Relaxed surfaces of HfGd7SiV7O32 (Fmm2)

Miller indices refer to the conventional cell with roughly a = 14.3 Å, b = 14.3 Å, c = 12.6 Å. A slab's termination, or an adsorbate's site, needn't be the most stable one. Unless it was free, the lattice is the bulk crystal's, which may come from another functional.

A (010) slab (14 Gd, 2 Hf, 64 O, 2 Si and 14 V atoms, net moment 14 μB), relaxed in r2SCAN with the first 40 atoms held:
96
Lattice="9.5109 0 0 1.1893 9.4363 0 0 0 28.8269" pbc="T T F"
O 7.126 0.721 12.698
O 2.057 1.241 12.698
V 3.752 1.293 12.698
V 7.387 2.408 12.698
O 9.094 2.457 12.698
O 4.094 2.994 12.698
Gd 1.652 3.644 12.698
Hf 5.276 4.802 12.698
O 3.134 5.408 12.698
O 7.217 5.749 12.698
V 8.948 5.875 12.698
O 4.943 7.003 12.698
Si 3.292 7.051 12.698
O 9.212 7.55 12.698
Gd 6.878 8.253 12.698
Gd 1.231 9.388 12.698
O 4.413 0.429 14.003
O 6.636 3.261 13.985
O 9.723 5.111 14.003
O 2.602 7.834 13.951
O 5.023 5.089 14.824
O 9.207 0.344 15.01
O 1.961 3.195 14.954
O 7.285 7.89 14.954
V 4.335 5.869 16.196
Gd 2.266 8.216 16.194
Gd 4.748 0.009 16.265
O 2.403 0.685 16.257
O 6.799 1.099 16.279
V 8.496 1.151 16.334
V 2.667 2.368 16.265
O 4.37 2.419 16.272
O 8.76 2.828 16.279
Gd 6.426 3.498 16.336
Gd 10.098 4.727 16.265
O 7.754 5.403 16.272
O 2.638 5.817 16.251
V 8.018 7.086 16.265
O 9.72 7.137 16.257
O 4.599 7.546 16.251
O 1.89 3.24 7.831
O 7.249 7.966 7.831
O 9.222 0.327 7.876
O 5.052 5.056 7.971
O 2.429 0.67 8.984
O 6.75 1.165 9.037
V 2.649 2.388 9.035
O 4.38 2.401 8.972
O 8.701 2.885 9.037
O 7.771 5.391 8.972
V 8 7.107 9.035
O 9.732 7.11 8.984
V 8.484 1.164 9.084
O 2.598 5.867 9.085
O 4.555 7.592 9.085
Gd 4.766 -0.001 9.157
Gd 6.373 3.559 9.212
Gd 0.594 4.708 9.157
V 4.314 5.893 9.188
Gd 2.222 8.266 9.282
O 1.97 3.179 10.419
O 7.3 7.879 10.419
O 9.18 0.375 10.465
O 5.015 5.098 10.594
O 4.419 0.43 11.387
O 6.615 3.284 11.43
O 9.721 5.106 11.387
O 2.596 7.841 11.452
O 5.054 5.054 17.523
O 1.935 3.183 17.578
O 7.3 7.914 17.578
O 9.219 0.33 17.67
O 4.422 0.443 18.53
O 6.837 3.032 18.524
O 9.708 5.104 18.53
O 2.492 7.959 18.53
Hf 9.497 0.016 19.688
O 1.883 1.066 19.841
Gd 1.505 3.573 19.798
Gd 5.481 4.569 19.818
O 9.407 7.702 19.841
Gd 6.967 8.39 19.798
O 7.355 0.644 19.914
V 3.63 1.181 19.88
O 9.141 2.219 19.914
Si 7.476 2.308 19.876
V 9.074 5.982 19.88
V 3.173 7.187 19.939
O 3.807 2.902 19.969
O 2.913 5.494 19.997
O 7.345 6.022 19.969
O 4.885 7.233 19.997
O 6.713 3.173 20.991
O 2.291 8.187 21.021
O 4.404 0.388 21.103
O 9.764 5.116 21.103

A (110) slab (21 Gd, 3 Hf, 96 O, 3 Si and 21 V atoms, net moment 17 μB), relaxed in r2SCAN:
144
Lattice="10.0886 0 0 0 12.5814 0 0 0 30.4156" pbc="T T F"
Gd 7.828 1.781 7.933
O 0.359 5.949 7.985
O 3.341 2.417 8.063
Gd 2.344 4.764 8.06
O 6.736 3.391 8.223
O 9.674 9.231 8.451
O 1.491 6.714 8.588
O 8.902 12.251 8.556
O 4.312 12.083 8.676
V 3.058 0.96 8.849
O 1.461 0.427 8.933
O 4.1 7.68 8.856
V 8.489 10.592 8.948
O 4.205 5.088 9.007
O 6.869 10.262 8.991
O 2.115 10.107 9.321
O 9.368 2.123 9.415
O 6.451 1.035 9.47
O 6.421 7.407 9.631
O 1.196 4.021 9.708
V 0.71 9.487 9.793
Gd 5.316 3.4 9.907
V 5.008 6.573 9.884
Gd 4.966 9.319 10.037
V 5.203 0.084 10.051
Gd 0.057 6.193 10.269
Hf 10.067 0.26 10.357
Si 0.053 3.158 10.431
O 9.582 10.735 10.528
O 3.903 1.232 10.559
O 5.972 5.158 10.932
O 0.915 8.259 10.968
O 9.157 4.233 11.097
O 5.676 11.54 11.186
O 4.37 7.408 11.32
O 0.702 1.99 11.366
O 8.448 0.397 11.673
O 3.433 9.984 11.737
O 1.519 12.142 11.656
O 6.569 2.591 11.793
O 3.527 3.66 11.801
O 1.743 5.844 11.847
O 8.415 6.844 11.754
O 6.641 9.08 11.765
Gd 7.43 4.78 12.55
V 2.496 11.068 12.623
V 7.572 1.568 12.669
Gd 2.549 1.66 12.689
Gd 2.657 7.895 12.705
V 7.478 7.911 12.681
V 2.682 4.757 12.763
Gd 7.437 10.986 12.794
O 3.46 12.185 13.489
O 6.666 0.496 13.638
O 8.505 2.637 13.565
O 1.69 3.685 13.648
O 8.468 8.978 13.578
O 1.611 10.008 13.598
O 6.522 6.855 13.666
O 3.615 5.839 13.762
O 9.184 11.527 14.244
O 0.962 1.11 14.308
O 4.141 2.135 14.276
O 5.965 4.368 14.312
O 9.172 5.242 14.256
O 0.949 7.419 14.296
O 5.932 10.495 14.34
O 4.173 8.327 14.373
V 10.087 0.031 15.208
Gd 10.087 3.217 15.208
V 5.043 3.253 15.208
V 10.087 6.321 15.208
Hf 5.043 6.469 15.208
Si 5.043 9.437 15.208
Gd 10.087 9.438 15.208
Gd 5.043 12.57 15.208
O 5.913 8.327 16.042
O 9.123 1.11 16.108
O 5.944 2.135 16.139
O 4.121 4.368 16.104
O 9.137 7.419 16.12
O 4.153 10.495 16.075
O 0.913 5.242 16.16
O 0.901 11.527 16.172
O 6.47 5.839 16.653
O 3.564 6.855 16.749
O 3.42 0.496 16.778
O 8.395 3.685 16.768
O 1.617 8.978 16.838
O 8.474 10.008 16.818
O 1.58 2.637 16.85
O 6.625 12.185 16.926
Gd 2.648 10.986 17.622
V 2.514 1.568 17.747
Gd 7.536 1.66 17.727
V 7.403 4.757 17.653
V 2.607 7.911 17.735
Gd 7.428 7.895 17.711
V 7.59 11.068 17.793
Gd 2.656 4.78 17.866
O 3.516 2.591 18.622
O 6.558 3.66 18.615
O 8.342 5.844 18.568
O 1.637 0.397 18.742
O 1.67 6.844 18.661
O 3.445 9.08 18.65
O 6.652 9.984 18.679
O 8.566 12.142 18.76
O 9.383 1.99 19.05
O 5.716 7.408 19.095
O 4.41 11.54 19.23
O 0.928 4.233 19.318
O 9.171 8.259 19.448
O 4.113 5.158 19.484
O 6.182 1.232 19.857
O 0.503 10.735 19.888
Si 10.033 3.158 19.984
Hf 0.018 0.26 20.059
Gd 10.028 6.193 20.147
V 4.882 0.084 20.364
Gd 5.12 9.319 20.379
Gd 4.77 3.4 20.509
V 5.078 6.573 20.531
V 9.375 9.487 20.622
O 8.89 4.021 20.707
O 3.665 7.407 20.784
O 3.635 1.035 20.946
O 0.717 2.123 21.001
O 7.97 10.107 21.095
O 5.88 5.088 21.409
O 3.217 10.262 21.424
O 8.625 0.427 21.483
V 1.596 10.592 21.468
V 7.027 0.96 21.567
O 5.986 7.68 21.56
O 5.774 12.083 21.739
O 8.594 6.714 21.828
O 1.183 12.251 21.86
O 0.411 9.231 21.964
O 3.349 3.391 22.192
O 6.745 2.417 22.353
Gd 7.741 4.764 22.355
O 9.726 5.949 22.43
Gd 2.257 1.781 22.483

A (100) slab (14 Gd, 2 Hf, 64 O, 2 Si and 14 V atoms, net moment 14 μB), relaxed in r2SCAN with the first 40 atoms held:
96
Lattice="9.5115 0 0 1.1904 9.4367 0 0 0 28.8763" pbc="T T F"
Gd 9.469 0.048 12.741
O 7.159 0.773 12.741
O 2.038 1.185 12.741
V 3.742 1.254 12.741
Si 7.409 2.385 12.741
O 9.039 2.431 12.741
O 4.083 2.941 12.741
Gd 1.546 3.533 12.741
Hf 5.425 4.634 12.741
O 3.1 5.325 12.741
O 7.273 5.754 12.741
V 8.99 5.881 12.741
V 3.314 7.028 12.741
O 5.031 7.027 12.741
O 9.271 7.563 12.741
Gd 7.003 8.345 12.741
O 6.663 3.231 13.947
O 4.418 0.405 14.048
O 9.747 5.105 14.048
O 2.591 7.848 14.053
O 5.046 5.065 14.823
O 1.958 3.161 14.997
O 7.321 7.889 14.997
O 9.227 0.323 15.105
Gd 6.436 3.488 16.225
V 4.351 5.852 16.204
O 2.419 0.668 16.325
O 6.815 1.085 16.334
V 2.683 2.351 16.308
O 4.386 2.402 16.29
O 8.772 2.811 16.334
Gd 0.603 4.709 16.308
O 7.77 5.386 16.29
O 2.654 5.804 16.281
V 8.034 7.069 16.308
O 9.737 7.12 16.325
O 4.612 7.53 16.281
Gd 5.954 9.428 16.308
V 8.512 1.134 16.411
Gd 2.275 8.207 16.39
O 9.236 0.313 7.87
O 1.932 3.244 7.873
O 7.242 7.926 7.873
O 5.072 5.035 8.071
O 2.452 0.648 8.976
O 9.752 7.085 8.976
O 6.768 1.144 9.062
V 8.499 1.148 9.09
V 2.667 2.368 9.075
O 4.397 2.386 9.056
O 8.72 2.866 9.062
O 7.785 5.373 9.056
V 8.018 7.087 9.075
Gd 0.612 4.688 9.202
O 2.619 5.849 9.165
O 4.571 7.57 9.165
Gd 2.223 8.266 9.229
Gd 5.974 9.416 9.202
Gd 6.403 3.526 9.341
V 4.336 5.87 9.283
O 9.207 0.346 10.453
O 1.959 3.13 10.459
O 7.351 7.885 10.459
O 5.039 5.072 10.697
O 4.417 0.4 11.428
O 9.752 5.104 11.428
O 2.574 7.868 11.442
O 6.66 3.234 11.542
O 5.076 5.031 17.511
O 1.977 3.185 17.621
O 7.294 7.874 17.621
O 9.231 0.318 17.765
O 4.443 0.428 18.572
O 6.794 3.082 18.554
O 9.721 5.082 18.572
O 2.54 7.906 18.618
Gd 1.614 3.645 19.846
Gd 5.34 4.73 19.789
Gd 6.883 8.292 19.846
Hf 1.319 9.291 19.781
O 1.931 1.061 19.881
V 3.665 1.174 19.925
V 9.078 5.948 19.925
Si 3.225 7.129 19.941
O 9.407 7.654 19.881
O 7.312 0.568 20.04
V 7.478 2.307 19.95
O 9.224 2.253 20.04
O 3.876 2.899 20.026
O 3.001 5.503 19.955
O 7.34 5.954 20.026
O 4.867 7.148 19.955
O 2.391 8.076 20.996
O 4.406 0.348 21.148
O 6.697 3.192 21.115
O 9.805 5.109 21.148

A (120) slab (28 Gd, 4 Hf, 128 O, 4 Si and 28 V atoms, net moment 28 μB), relaxed in r2SCAN with the first 104 atoms held:
192
Lattice="12.5814 0 0 6.2907 15.951 0 0 0 30.5815" pbc="T T F"
V 3.211 0.001 12.032
Hf 6.403 0.001 12.032
Si 9.402 0.001 12.032
Gd 12.518 0.001 12.032
Gd 4.663 7.945 11.968
V 14.116 7.946 11.97
V 7.825 8.008 12.093
Gd 10.954 8.009 12.095
O 13.68 4.216 12.446
O 9.984 12.203 12.448
O 7.39 4.185 12.462
O 16.274 12.155 12.472
O 8.909 6.814 12.629
O 15.199 6.801 12.604
O 8.409 14.779 12.618
O 14.565 14.874 12.571
O 5.215 5.956 13.034
O 11.506 5.963 13.047
O 12.12 14.09 12.963
O 5.86 13.838 13.089
O 4.347 0.577 13.183
O 10.446 0.562 13.153
O 13.041 8.538 13.154
O 6.785 8.621 13.32
Gd 3.157 4.787 13.627
V 6.302 4.787 13.627
Gd 9.448 4.787 13.627
V 12.593 4.787 13.627
Gd 14.221 12.836 13.59
V 11.07 12.855 13.581
Gd 7.931 12.688 13.664
V 17.36 12.67 13.673
O 6.785 0.952 13.933
O 0.459 1.036 14.1
O 4.347 8.997 14.071
O 10.446 9.012 14.101
O 5.215 3.618 14.22
O 11.506 3.611 14.206
O 12.151 11.686 14.165
O 5.829 11.435 14.291
O 2.618 2.772 14.65
O 8.909 2.76 14.625
O 14.7 10.746 14.635
O 8.274 10.651 14.683
O 7.39 5.389 14.792
O 13.68 5.358 14.808
O 16.274 13.322 14.806
O 9.984 13.37 14.782
V 7.825 1.566 15.161
Gd 10.954 1.565 15.159
Hf 6.403 9.572 15.222
Si 9.402 9.572 15.222
Gd 12.518 9.572 15.222
V 15.792 9.572 15.222
V 1.534 1.628 15.284
Gd 4.663 1.628 15.285
O 3.693 5.823 15.638
O 13.68 13.787 15.637
O 9.984 5.774 15.662
O 7.39 13.755 15.652
O 2.618 0.434 15.819
O 8.909 0.421 15.794
O 14.7 8.399 15.809
O 8.274 8.494 15.761
O 5.829 7.71 16.153
O 11.506 15.533 16.238
O 17.796 15.527 16.224
O 6.75 2.158 16.344
O 12.151 7.458 16.279
O 10.446 10.133 16.343
O 4.347 10.148 16.373
O 13.076 2.241 16.511
V 4.779 6.475 16.771
Gd 7.931 6.456 16.78
V 6.302 14.358 16.817
Gd 9.448 14.358 16.817
V 12.593 14.358 16.817
Gd 15.739 14.358 16.817
V 11.07 6.29 16.863
Gd 14.221 6.308 16.854
O 6.785 10.523 17.124
O 4.155 2.632 17.292
O 10.638 2.616 17.261
O 13.041 10.606 17.29
O 5.86 5.306 17.355
O 5.215 13.189 17.41
O 11.506 13.182 17.397
O 12.12 5.055 17.481
O 8.409 4.366 17.826
O 8.909 12.331 17.815
O 15.199 12.343 17.84
O 1.983 4.271 17.873
O 9.984 6.942 17.996
O 3.693 6.99 17.972
O 13.68 14.928 17.998
O 7.39 14.96 17.982
Gd 10.954 11.136 18.349
Si 3.111 3.192 18.412
Gd 6.227 3.192 18.412
V 9.502 3.192 18.412
Hf 12.694 3.192 18.412
V 7.825 11.137 18.351
Gd 4.663 11.199 18.476
V 14.116 11.198 18.474
O 4.435 5.937 7.777
O 11.2 6.255 8.017
O 8.317 7.281 8.085
O 14.508 7.208 8.245
Si 3.23 6.324 8.771
V 9.56 6.405 8.794
Gd 6.287 6.255 8.93
Hf 12.947 6.235 9.032
O 13.829 10.756 9.245
O 3.722 2.515 9.333
O 10.025 2.57 9.307
O 8.587 5.032 9.269
O 2.193 5.102 9.323
O 7.528 10.716 9.256
O 5.114 12.194 9.694
O 11.388 12.195 9.705
O 5.993 4.161 9.791
O 12.295 4.378 9.761
O 4.116 6.958 10.012
O 10.065 7.158 10.197
V 6.313 11.191 10.328
V 12.607 11.205 10.32
V 4.816 3.044 10.437
V 11.113 3.194 10.37
Gd 8.031 3.141 10.498
Gd 1.728 3.2 10.474
Gd 9.457 11.138 10.492
Gd 15.757 11.189 10.477
O 12.995 7.273 10.775
O 12.237 2.016 10.893
O 6.748 7.395 10.907
O 11.541 9.941 10.917
O 5.208 9.957 10.924
O 5.895 1.801 11.028
O 10.766 15.402 11.003
O 16.82 15.412 11.008
O 2.082 1.105 11.349
O 8.226 1.002 11.402
O 15.166 9.155 11.438
O 7.386 11.884 11.532
O 13.68 11.909 11.524
O 3.752 3.705 11.624
O 10.033 3.73 11.611
O 8.878 9.239 11.575
O 7.347 7.419 18.85
O 1.995 2.103 18.936
O 13.638 7.407 18.862
O 9.968 15.259 18.909
O 16.267 15.279 18.905
O 8.403 2.001 18.955
O 8.95 10.035 19.064
O 15.278 10.089 19.166
O 12.09 1.399 19.36
O 6.714 11.726 19.445
O 5.843 1.211 19.53
O 4.148 3.789 19.513
O 10.633 3.804 19.543
O 13.013 11.807 19.545
O 5.167 9.216 19.565
O 11.447 9.212 19.575
Gd 7.886 0.043 19.941
Gd 1.646 0.143 19.888
V 11.041 0.125 20.041
Gd 9.38 7.943 19.993
Gd 15.671 7.952 19.987
V 6.29 8.012 20.087
V 12.581 8.016 20.094
V 11.049 15.924 20.126
O 13.078 4.077 20.299
O 6.773 4.119 20.439
O 5.135 6.863 20.712
O 11.436 6.864 20.731
O 5.972 15.126 20.701
O 12.256 14.929 20.759
O 9.856 0.584 21.135
O 2.593 5.988 21.13
O 3.549 0.482 21.185
O 8.898 6.016 21.163
O 7.412 8.559 21.171
O 13.705 8.563 21.174
Gd 4.666 4.762 21.437
Gd 10.954 4.8 21.51
V 14.12 4.679 21.605
V 7.815 4.734 21.704
O 2.721 3.643 22.178
O 9.035 3.7 22.25
O 12.897 5.035 22.714
O 6.592 5.109 22.793
